Relaxed structures from a DFT study of Sc substituting for Al at the asymmetric 35.4° grain boundary (1 -4 1)/(-11 -4 5) (Σ27) in L12 Al3Sc

They can include metastable forms and reference structures, such as a clean host or a free molecule. Learned potentials proposed many of the starting structures, and made any amorphous part.

A form of the boundary (Al269Sc111), relaxed in r2SCAN:
380
Lattice="13.5538 0 0.0004 -6.1608 15.6828 -0.0115 0.6487 -4.1358 31.9922" pbc="T T T"
Sc 6.777 0 0
Al 8.004 2.593 0.016
Sc 9.224 5.191 0.006
Al -3.08 7.841 0
Sc -1.83 10.468 -0.009
Al -0.61 1.861 0.478
Al 0.639 4.487 0.475
Al 1.867 7.094 0.487
Al 3.06 9.724 0.513
Al 4.286 12.323 0.503
Al 5.528 14.939 0.492
Al 4.325 1.185 0.937
Sc 5.57 3.771 0.94
Al 6.771 6.386 0.935
Al -4.329 11.648 0.938
Sc 7.992 9.009 0.967
Sc -3.061 14.267 0.958
Al -1.827 5.631 1.411
Al -0.567 8.277 1.425
Al 9.221 0.435 1.497
Al 10.477 3.014 1.455
Al 0.615 10.901 1.486
Al 1.846 13.513 1.487
Sc 1.844 2.331 1.915
Al 5.506 10.156 1.94
Sc 6.752 12.787 1.941
Al -5.546 15.414 1.927
Al 3.111 4.903 1.972
Sc 4.303 7.525 1.955
Al -3.063 9.489 2.332
Al 9.236 6.797 2.361
Al -1.84 12.088 2.396
Al -0.579 14.739 2.402
Al 6.81 1.63 2.488
Al 8.028 4.182 2.477
Sc 11.687 0.84 2.887
Al -0.598 3.432 2.917
Sc 0.622 6.026 2.905
Al 4.27 13.922 2.943
Al 1.819 8.704 2.988
Sc 3.029 11.308 2.974
Al 5.643 5.361 3.327
Al -4.327 13.239 3.318
Al 3.069 0.253 3.394
Al 4.358 2.689 3.378
Al 6.789 7.979 3.357
Al 7.988 10.633 3.352
Al -1.839 7.272 3.64
Sc 10.533 4.62 3.795
Sc -0.661 9.86 3.871
Al 0.611 12.517 3.92
Sc 1.855 15.131 3.949
Al 9.288 2.062 4.015
Al 6.763 14.403 4.291
Al 1.776 3.781 4.422
Al 2.996 6.6 4.399
Al 4.263 9.115 4.386
Al 5.473 11.731 4.357
Al 0.614 1.331 4.491
Sc 9.326 8.505 4.624
Sc -1.884 13.811 4.659
Al 5.607 0.64 4.833
Al -3.081 11.165 4.831
Al 8.155 5.841 4.862
Sc 6.816 3.293 5.078
Al 11.76 2.377 5.328
Al 4.193 4.406 5.33
Al 10.49 -0.199 5.382
Al -0.617 4.818 5.495
Al 0.268 7.421 5.484
Al 2.883 12.911 5.488
Sc 5.578 6.878 5.723
Sc 7.902 12.318 5.685
Al -4.28 14.903 5.668
Al 6.82 9.454 5.78
Al -2.672 6.464 5.934
Sc 1.513 10.022 6
Sc 3.277 1.746 6.079
Al -0.714 11.777 6.084
Al 8.24 1.183 6.394
Al 5.376 13.236 6.749
Sc 13.036 -0.109 6.839
Sc 2.011 5.315 6.813
Sc 4.318 10.629 6.767
Sc -1.674 9.085 6.902
Al 3.313 7.947 6.952
Al 9.202 10.21 6.968
Sc 9.699 3.995 7.109
Sc 0.005 14.537 7.231
Sc 8.736 7.387 7.3
Sc -3.092 12.889 7.414
Sc 0.29 2.721 7.515
Al 7.031 5.245 7.601
Al 10.996 1.48 7.656
Al 4.675 4.013 7.75
Al 1.972 12.275 7.91
Sc 9.378 -0.857 8.027
Al 6.839 10.949 7.996
Al 0.991 7.6 8.229
Sc -1.355 5.916 8.33
Sc 7.038 2.597 8.632
Al -0.546 11.886 8.636
Sc 5.833 7.978 8.663
Al 4.628 1.072 8.772
Sc 2.081 -0.216 8.9
Al 2.521 9.935 8.881
Al 7.348 13.555 8.924
Al -2.806 10.54 9.094
Al 3.458 6.184 9.189
Al 0.996 4.783 9.399
Al 8.398 9.172 9.358
Al 11.801 3.252 9.484
Sc 4.676 12.285 9.472
Al 9.494 1.65 9.71
Al 7.038 -0.011 9.772
Al -2.777 7.945 9.839
Sc -0.269 9.396 9.919
Al -1.565 14.157 9.864
Al 5.833 4.923 10.105
Sc 8.303 6.39 10.103
Sc 3.336 3.357 10.181
Al -3.921 12.728 10.227
Sc 12.039 0.31 10.299
Al 0.883 1.916 10.391
Al 7.186 11.25 10.572
Al 4.599 9.713 10.672
Al 2.201 8.18 10.8
Sc 1.027 12.989 10.814
Al 9.634 -1.212 10.881
Al 10.778 5.275 10.915
Al -0.301 6.768 10.887
Al 8.31 3.706 11.052
Al 5.823 2.189 11.209
Al 3.396 0.7 11.344
Al -1.47 11.588 11.287
Al 0.936 -0.78 11.552
Al 7.068 8.578 11.586
Sc -3.938 10.111 11.622
Sc 4.663 7.056 11.694
Al 2.184 5.568 11.789
Al 5.899 13.424 11.805
Sc -0.305 4.101 11.916
Al 10.793 2.542 12.007
Al 3.419 11.88 12.025
Sc 8.302 1.035 12.229
Al 0.984 10.418 12.227
Al 5.864 -0.471 12.334
Al -1.511 8.905 12.403
Al 9.56 7.415 12.509
Al 7.088 5.904 12.629
Sc -2.733 13.755 12.635
Al 4.615 4.38 12.695
Al 2.157 2.889 12.824
Al -0.315 1.387 12.941
Al -5.193 12.292 12.855
Sc 5.878 10.775 13.044
Al 10.821 -0.095 13.15
Al 3.416 9.239 13.184
Sc 0.938 7.747 13.324
Al 8.334 -1.622 13.365
Al -1.532 6.238 13.426
Sc 9.548 4.734 13.524
Al -0.251 12.603 13.59
Al 7.085 3.231 13.662
Sc 4.624 1.724 13.815
Al -2.714 11.122 13.866
Al 2.158 0.25 13.974
Al 8.32 9.586 14.025
Al 5.873 8.088 14.124
Sc 13.272 -1.253 14.194
Al 3.404 6.582 14.245
Al 0.941 5.08 14.364
Al 4.639 12.941 14.373
Al -1.526 3.584 14.476
Al 9.554 2.069 14.623
Sc 2.192 11.429 14.616
Al 7.092 0.566 14.797
Al -0.271 9.941 14.774
Sc -2.751 8.436 14.944
Al 4.642 -0.922 14.997
Al 8.331 6.916 15.062
Sc 5.858 5.416 15.182
Al -3.978 13.277 15.223
Al 3.397 3.917 15.297
Sc 0.935 2.418 15.427
Al 7.101 11.777 15.418
Al 12.023 0.916 15.583
Al 4.643 10.264 15.588
Al 2.183 8.769 15.743
Sc 9.554 -0.59 15.771
Al -0.29 7.264 15.878
Al 10.798 5.762 15.995
Al 0.941 13.603 15.983
Al 8.332 4.26 16.111
Al 5.86 2.755 16.246
Sc -1.512 12.114 16.218
Al 3.399 1.259 16.401
Al -3.98 10.608 16.406
Al 0.941 -0.253 16.571
Sc 7.107 9.106 16.562
Al 4.646 7.607 16.692
Al 12.021 -1.753 16.766
Sc 2.184 6.108 16.807
Al -0.288 4.608 16.927
Sc 10.793 3.088 17.045
Al 3.401 12.446 16.992
Al 8.314 1.583 17.215
Al 0.951 10.958 17.192
Sc 5.85 0.095 17.374
Al -1.511 9.455 17.366
Al 9.569 7.94 17.513
Al 3.404 -1.417 17.616
Al 7.102 6.444 17.625
Al 4.638 4.941 17.744
Sc -5.229 12.777 17.795
Al 2.17 3.436 17.865
Al -0.278 1.938 17.964
Al 5.884 11.274 18.015
Al 10.756 0.402 18.123
Sc 3.418 9.8 18.174
Al 0.958 8.293 18.327
Al 8.294 -1.079 18.399
Sc -1.505 6.79 18.465
Al 9.575 5.286 18.564
Al -0.292 13.146 18.625
Sc 7.105 3.777 18.665
Al 4.627 2.285 18.805
Al -2.779 11.618 18.839
Sc 2.164 0.749 18.945
Al 8.358 10.136 19.049
Al 13.236 -0.768 19.134
Al 5.886 8.635 19.165
Al 3.427 7.144 19.294
Sc 10.776 -2.231 19.354
Al 0.955 5.62 19.36
Al -1.517 4.108 19.48
Al 9.554 2.619 19.586
Al 2.179 11.995 19.655
Al 7.059 1.106 19.762
Sc -0.259 10.489 19.76
Al 4.623 -0.356 19.965
Al -2.75 8.982 19.982
Sc 8.348 7.423 20.074
Al 2.143 -1.9 20.185
Al 5.858 5.956 20.2
Sc 3.379 4.468 20.296
Sc 11.981 1.413 20.367
Al 0.975 2.946 20.403
Al 7.107 12.303 20.437
Al 4.647 10.824 20.645
Al 9.512 -0.064 20.702
Al 2.22 9.335 20.781
Al -0.267 7.818 20.937
Al 8.343 4.756 21.102
Al -2.735 6.249 21.074
Al -1.592 12.736 21.108
Sc 7.016 -1.465 21.175
Al 5.842 3.344 21.19
Al 3.444 1.811 21.318
Al 0.857 0.274 21.417
Al 7.16 9.608 21.598
Sc -3.997 11.214 21.69
Al 11.964 -1.204 21.762
Sc 4.706 8.166 21.809
Sc -0.26 5.134 21.886
Al 2.209 6.601 21.884
Al 9.608 -2.633 22.125
Sc 8.312 2.128 22.07
Al 10.82 3.579 22.151
Al 1.005 11.535 22.217
Al -1.452 9.874 22.28
Sc 3.366 -0.762 22.517
Al -3.758 8.271 22.505
Al -0.356 2.352 22.631
Al 7.047 6.741 22.59
Al 4.585 5.34 22.8
Al 10.849 0.984 22.895
Al 0.695 -2.031 23.065
Al 5.522 1.589 23.108
Sc 5.962 11.739 23.089
Al 3.415 10.451 23.217
Sc 2.21 3.546 23.326
Al 8.589 -0.362 23.353
Sc 1.005 8.927 23.357
Sc 9.397 5.608 23.66
Al 7.052 3.924 23.76
Al 1.204 0.575 23.993
Sc -1.335 12.38 23.962
Al 6.07 -0.752 24.079
Al 3.368 7.511 24.239
Al -2.953 10.044 24.333
Al 1.012 6.279 24.388
Sc 7.752 8.803 24.475
Sc 11.135 -1.365 24.576
Sc -0.693 4.137 24.689
Sc 8.038 -3.013 24.758
Sc -1.657 7.529 24.88
Al -1.159 1.314 25.021
Al 4.73 3.577 25.037
Sc 9.717 2.439 25.088
Al 2.666 -1.713 25.24
Sc 3.724 0.895 25.222
Sc 6.032 6.208 25.176
Sc -4.993 11.633 25.15
Al -0.198 10.34 25.595
Al 8.757 -0.253 25.905
Sc 4.766 9.778 25.911
Sc 6.53 1.502 25.989
Al 10.715 5.06 26.055
Al 1.223 2.07 26.209
Al 12.322 -3.379 26.321
Sc 0.141 -0.794 26.304
Sc 2.465 4.646 26.266
Al 5.16 -1.387 26.501
Al 7.775 4.102 26.505
Al 8.66 6.706 26.494
Al -2.447 11.723 26.607
Al 3.85 7.118 26.659
Al -3.717 9.147 26.661
Sc 1.226 8.231 26.911
Al -0.113 5.683 27.127
Al 11.124 0.358 27.158
Al 2.436 10.884 27.156
Sc 9.927 -2.287 27.33
Sc -1.283 3.019 27.365
Al 7.429 10.193 27.498
Al 2.57 -0.207 27.632
Al 3.78 2.409 27.604
Al 5.047 4.924 27.59
Al 6.267 7.743 27.567
Al 1.28 -2.879 27.699
Sc 6.188 -3.607 28.04
Al -1.245 9.462 27.974
Al 7.431 -0.993 28.069
Sc 8.704 1.664 28.118
Sc -2.49 6.904 28.194
Al 9.882 4.252 28.35
Al 0.055 0.891 28.637
Al 1.254 3.545 28.632
Al 3.684 8.835 28.611
Al 4.974 11.271 28.595
Al 12.369 -1.715 28.671
Al 2.4 6.163 28.662
Al 3.772 -2.398 29.047
Sc 5.014 0.216 29.015
Al 6.224 2.82 29.001
Sc 7.421 5.498 29.084
Al 8.641 8.092 29.072
Sc -3.645 10.683 29.102
Al 0.015 7.342 29.512
Al 1.233 9.893 29.501
Al 8.622 -3.215 29.587
Al 9.883 -0.564 29.593
Al -1.194 4.727 29.628
Al 11.106 2.035 29.657
Sc 1.29 -1.263 30.048
Al 2.537 1.368 30.049
Sc 3.74 3.998 30.034
Al 4.931 6.621 30.017
Sc 6.198 9.193 30.074
Al 7.428 11.792 30.05
Al 6.196 -1.989 30.502
Al 7.428 0.622 30.504
Al -2.434 8.509 30.534
Al -1.178 11.089 30.492
Al 8.61 3.247 30.564
Al 9.87 5.893 30.578
Sc 11.103 -2.743 31.031
Sc 0.051 2.515 31.022
Sc 2.473 7.753 31.049
Al 12.372 -0.124 31.051
Al 1.272 5.138 31.055
Al 3.717 10.339 31.052
Al 2.515 -3.415 31.497
Al 3.757 -0.799 31.486
Al 4.982 1.8 31.476
Al 6.176 4.43 31.502
Al 7.404 7.037 31.514
Al 8.653 9.663 31.512
Al 0.039 8.931 31.973

A form of the boundary (Al269Sc111), relaxed in r2SCAN:
380
Lattice="13.5538 0 0 -6.1608 15.6828 -0.0044 0.7793 -4.3107 31.9328" pbc="T T T"
Sc 6.777 0 0
Al 8.007 2.603 0.021
Sc 9.229 5.214 0.005
Al -3.08 7.841 0
Al -0.615 1.869 0.481
Al 0.628 4.492 0.487
Al 1.858 7.097 0.5
Al 3.068 9.725 0.507
Al 4.293 12.327 0.494
Al 5.535 14.945 0.485
Al 4.322 1.183 0.933
Sc 5.565 3.773 0.932
Al 6.776 6.389 0.923
Al -4.324 11.631 0.927
Sc 8 9.004 0.953
Sc -3.06 14.261 0.954
Al -1.841 5.65 1.448
Al 9.227 0.447 1.484
Al 10.471 3.03 1.465
Al -0.595 8.258 1.462
Al 0.614 10.896 1.482
Al 1.844 13.515 1.477
Sc 1.835 2.329 1.915
Sc 4.303 7.532 1.945
Al 5.512 10.155 1.931
Sc 6.757 12.784 1.928
Al -5.542 15.41 1.922
Al 3.106 4.905 1.979
Al 9.25 6.809 2.385
Al -3.064 9.458 2.36
Al -1.841 12.076 2.385
Al -0.581 14.741 2.393
Al 6.81 1.636 2.472
Al 8.025 4.189 2.472
Sc 11.697 0.847 2.876
Al -0.609 3.444 2.921
Sc 0.605 6.03 2.92
Al 4.283 13.933 2.927
Al 1.822 8.704 2.989
Sc 3.033 11.316 2.95
Al 5.637 5.366 3.31
Al 6.786 7.974 3.345
Al 7.996 10.622 3.329
Al -4.331 13.229 3.306
Al 3.07 0.251 3.383
Al 4.354 2.685 3.366
Sc 10.51 4.631 3.837
Al -1.821 7.248 3.861
Sc -0.646 9.856 3.864
Al 0.621 12.526 3.93
Sc 1.864 15.149 3.899
Al 9.296 2.071 4.011
Al 5.48 11.741 4.332
Al 6.771 14.393 4.291
Al 1.747 3.776 4.422
Al 2.999 6.602 4.389
Al 4.246 9.123 4.376
Al 0.621 1.316 4.478
Sc -1.897 13.802 4.635
Sc 9.283 8.481 4.658
Al 5.619 0.631 4.827
Al -3.099 11.133 4.801
Al 8.157 5.816 4.908
Sc 6.809 3.309 5.066
Al 10.512 -0.16 5.35
Al 11.788 2.408 5.314
Al 4.18 4.41 5.299
Al 0.486 7.498 5.443
Al 2.963 12.971 5.403
Al -0.655 4.934 5.49
Sc 5.57 6.889 5.702
Al 6.786 9.482 5.741
Sc 7.91 12.282 5.68
Al -4.265 14.885 5.661
Sc 1.524 10.192 5.994
Al -0.788 11.764 6.032
Sc 3.287 1.744 6.059
Al 10.61 6.453 6.134
Al 8.178 1.149 6.331
Al 5.399 13.269 6.712
Sc 13.078 -0.11 6.841
Sc 2.003 5.293 6.794
Sc 4.352 10.656 6.751
Al 3.264 8.01 6.911
Sc -1.57 9.011 6.907
Al 9.245 10.172 6.948
Sc 9.66 3.898 7.092
Al 8.343 7.51 7.143
Sc 0.046 14.474 7.176
Sc -3.05 12.84 7.399
Sc 0.333 2.733 7.482
Al 7.061 5.213 7.499
Al 11.087 1.492 7.653
Al 4.694 3.989 7.705
Al 2.136 12.416 7.833
Sc 9.439 -0.773 7.995
Al 6.886 10.901 7.997
Al 1.017 7.564 8.243
Sc -1.274 5.826 8.341
Al -0.326 11.668 8.545
Sc 7.072 2.58 8.599
Sc 5.826 8.001 8.613
Al 4.689 1.017 8.736
Sc 2.165 -0.276 8.87
Al 7.44 13.504 8.893
Al 3.495 6.182 9.115
Sc 2.44 10.067 9.11
Al -2.734 10.484 9.051
Al 8.471 9.089 9.26
Al 1.066 4.738 9.41
Sc 4.79 12.313 9.439
Al 11.881 3.19 9.496
Al 7.087 -0.061 9.72
Al 9.548 1.638 9.683
Al -1.481 14.051 9.806
Sc 8.391 6.325 9.939
Al -2.708 7.85 9.861
Al 5.886 4.925 10.031
Sc -0.312 9.239 9.954
Sc 3.408 3.306 10.15
Al -3.856 12.656 10.205
Sc 12.094 0.247 10.279
Al 0.953 1.845 10.356
Al 7.273 11.187 10.557
Al 4.787 9.72 10.665
Al 9.687 -1.245 10.848
Al 2.15 8.002 10.836
Sc 1.09 12.926 10.771
Al 10.822 5.198 10.897
Al -0.276 6.643 10.938
Al 8.357 3.671 11.017
Al 5.882 2.134 11.17
Al -1.417 11.518 11.242
Al 3.464 0.627 11.309
Al 1.01 -0.849 11.521
Al 7.143 8.503 11.505
Sc 4.7 7.02 11.639
Sc -3.864 10.013 11.57
Al 2.236 5.477 11.805
Al 5.965 13.36 11.789
Sc -0.251 3.998 11.913
Al 3.476 11.771 11.93
Al 10.844 2.475 11.989
Al 1.084 10.313 12.129
Sc 8.357 0.977 12.186
Al 5.929 -0.544 12.29
Al -1.457 8.816 12.418
Al 7.148 5.846 12.543
Al 9.61 7.319 12.465
Sc -2.66 13.681 12.602
Al 4.679 4.328 12.651
Al 2.222 2.801 12.798
Al -5.111 12.212 12.828
Al -0.254 1.303 12.919
Sc 5.97 10.705 13.036
Al 10.877 -0.16 13.125
Al 3.479 9.177 13.145
Al 8.401 -1.7 13.319
Al -1.48 6.147 13.419
Sc 0.988 7.653 13.357
Sc 9.604 4.656 13.5
Al -0.179 12.519 13.541
Al 7.145 3.162 13.621
Sc 4.689 1.652 13.776
Al -2.649 11.042 13.83
Al 2.226 0.17 13.946
Al 8.398 9.507 13.984
Al 5.94 8.011 14.081
Sc 13.336 -1.333 14.167
Al 3.474 6.509 14.226
Al 4.697 12.864 14.343
Al 1.006 4.99 14.357
Al -1.468 3.498 14.458
Al 9.61 1.987 14.59
Sc 2.257 11.344 14.572
Al 7.152 0.484 14.758
Al -0.203 9.862 14.761
Sc -2.685 8.355 14.921
Al 4.713 -0.999 14.963
Al 8.393 6.842 15.011
Sc 5.926 5.34 15.135
Al -3.905 13.199 15.193
Al 3.46 3.841 15.267
Sc 0.995 2.333 15.407
Al 7.176 11.699 15.392
Al 12.08 0.832 15.557
Al 4.705 10.183 15.562
Sc 9.608 -0.673 15.746
Al 2.255 8.689 15.728
Al -0.226 7.172 15.871
Al 10.863 5.682 15.966
Al 1.006 13.523 15.961
Al 8.398 4.191 16.061
Al 5.917 2.674 16.203
Sc -1.435 12.036 16.185
Al 3.468 1.18 16.37
Al -3.908 10.531 16.375
Al 0.996 -0.336 16.54
Sc 7.178 9.03 16.525
Al 12.078 -1.836 16.739
Al 4.712 7.523 16.665
Sc 2.246 6.023 16.797
Al -0.221 4.522 16.92
Sc 10.858 3.008 17.011
Al 3.459 12.362 16.968
Al 8.375 1.501 17.17
Al 1.02 10.879 17.174
Al -1.438 9.376 17.342
Sc 5.915 0.019 17.36
Al 9.64 7.865 17.474
Al 3.475 -1.501 17.589
Al 7.166 6.374 17.575
Al 4.699 4.854 17.706
Sc -5.164 12.696 17.764
Al -0.225 1.856 17.948
Al 2.232 3.352 17.85
Al 5.947 11.193 17.985
Al 10.821 0.321 18.102
Sc 3.483 9.711 18.156
Al 1.027 8.201 18.311
Al 8.351 -1.156 18.391
Sc -1.432 6.707 18.432
Al 9.652 5.216 18.512
Sc 7.184 3.71 18.574
Al -0.229 13.064 18.612
Al 4.693 2.186 18.786
Al -2.704 11.523 18.807
Sc 2.202 0.658 18.896
Al 8.426 10.06 19.013
Al 13.283 -0.849 19.104
Al 5.951 8.562 19.134
Sc 10.833 -2.317 19.33
Al 3.493 7.035 19.281
Al 1.024 5.517 19.388
Al 9.629 2.548 19.514
Al -1.438 4.044 19.467
Al 2.243 11.908 19.642
Sc -0.184 10.386 19.746
Al 7.089 1.051 19.802
Al -2.671 8.889 19.942
Al 4.696 -0.407 20.001
Sc 8.423 7.365 20.019
Al 2.208 -1.997 20.142
Al 5.936 5.886 20.127
Sc 3.473 4.343 20.292
Sc 12.036 1.35 20.361
Al 1.03 2.86 20.427
Al 7.162 12.212 20.411
Al 4.708 10.736 20.622
Al 9.589 -0.155 20.689
Al 2.29 9.23 20.762
Al -0.184 7.692 20.914
Al 8.449 4.721 20.994
Al -2.649 6.165 21.034
Al 6.022 3.361 21.095
Al -1.514 12.609 21.083
Sc 7.082 -1.562 21.16
Al 3.385 1.643 21.267
Al 0.899 0.177 21.375
Al 7.219 9.518 21.575
Al 12.029 -1.293 21.727
Sc -3.921 11.116 21.653
Sc 4.765 8.057 21.782
Al 2.287 6.439 21.9
Sc 8.485 2.124 21.978
Sc -0.219 5.038 21.992
Al 9.654 -2.687 22.126
Al 10.881 3.513 22.071
Al -1.376 9.725 22.248
Al 1.085 11.425 22.211
Al -3.708 8.173 22.436
Sc 3.383 -0.95 22.492
Al 7.106 6.625 22.521
Al -0.299 2.275 22.672
Sc 5.732 1.296 22.821
Al 4.678 5.182 22.817
Al 10.906 0.879 22.88
Al 0.732 -2.141 23.039
Sc 6.007 11.639 23.061
Al 3.484 10.347 23.195
Sc 2.347 3.362 23.319
Sc 1.101 8.783 23.333
Al 8.499 -0.305 23.387
Sc 9.447 5.537 23.591
Al 7.155 3.799 23.688
Al 1.286 0.462 23.935
Sc -1.266 12.136 23.937
Al 6.037 -1.053 24.099
Al 3.478 7.375 24.227
Al -2.914 9.871 24.278
Al 1.111 6.15 24.433
Sc 7.84 8.63 24.449
Sc 11.223 -1.476 24.532
Sc 8.126 -3.111 24.756
Al -0.171 3.853 24.789
Sc -1.488 7.465 24.84
Al -1.073 1.191 24.984
Sc 9.742 2.352 25.024
Al 4.909 3.354 25.021
Sc 6.169 6.07 25.137
Sc -4.906 11.473 25.091
Al 2.773 -1.906 25.22
Sc 3.82 0.707 25.18
Al -0.005 10.215 25.601
Al -2.437 4.91 25.797
Al 8.961 -0.401 25.9
Sc 6.649 1.171 25.938
Sc 4.885 9.62 25.872
Al 1.386 1.881 26.191
Sc 2.602 4.474 26.23
Al 12.437 -3.522 26.271
Sc 0.262 -0.919 26.252
Al 8.827 6.429 26.442
Al 5.209 -1.608 26.528
Al 7.686 3.865 26.488
Al 3.992 6.953 26.633
Al -3.616 8.955 26.618
Al -2.34 11.524 26.582
Sc 1.364 8.054 26.866
Al 0.016 5.547 27.023
Al 11.271 0.23 27.131
Al 2.554 10.732 27.105
Sc 10.07 -2.439 27.296
Sc -1.111 2.882 27.274
Al 5.174 4.761 27.543
Al 6.425 7.588 27.509
Al 7.552 10.047 27.454
Al 1.402 -3.03 27.641
Al 2.692 -0.378 27.6
Al 3.927 2.24 27.556
Al -1.123 9.292 27.921
Al 7.551 -1.163 28.002
Sc 0.147 11.897 28.028
Sc 8.819 1.508 28.068
Al 9.993 4.115 28.07
Sc -2.338 6.732 28.095
Al 5.103 11.112 28.549
Al 12.503 -1.866 28.626
Al 0.176 0.741 28.602
Al 1.386 3.39 28.587
Al 2.535 5.997 28.622
Al 3.819 8.678 28.566
Al 6.35 2.659 28.943
Al 3.889 -2.569 29.005
Sc 5.139 0.047 28.982
Sc 7.567 5.333 29.012
Al 8.781 7.92 29.011
Sc -3.525 10.516 29.055
Al 8.753 -3.378 29.539
Al 10.013 -0.713 29.546
Al -1.078 4.554 29.546
Al 0.147 7.174 29.46
Al 1.362 9.727 29.459
Al 11.236 1.906 29.572
Al 13.715 -4.047 30.009
Sc 1.416 -1.421 30.003
Al 2.66 1.208 30
Sc 3.869 3.832 29.986
Al 5.066 6.459 29.953
Sc 6.337 9.035 30.016
Al 7.558 0.467 30.449
Al -1.054 10.916 30.448
Al 6.328 -2.152 30.455
Al 8.767 3.105 30.469
Al 10.013 5.713 30.484
Al -2.299 8.333 30.467
Sc 11.232 -2.897 30.977
Al 12.496 -0.268 31.004
Sc 0.173 2.359 30.979
Al 1.397 4.974 31.009
Sc 2.607 7.59 30.999
Al 3.851 10.18 30.999
Al 2.638 -3.581 31.447
Al 3.879 -0.963 31.437
Al 5.104 1.638 31.425
Al 6.314 4.266 31.432
Al 7.545 6.871 31.445
Al 8.787 9.494 31.45
Sc -1.056 6.15 31.926
Al 0.166 8.76 31.91
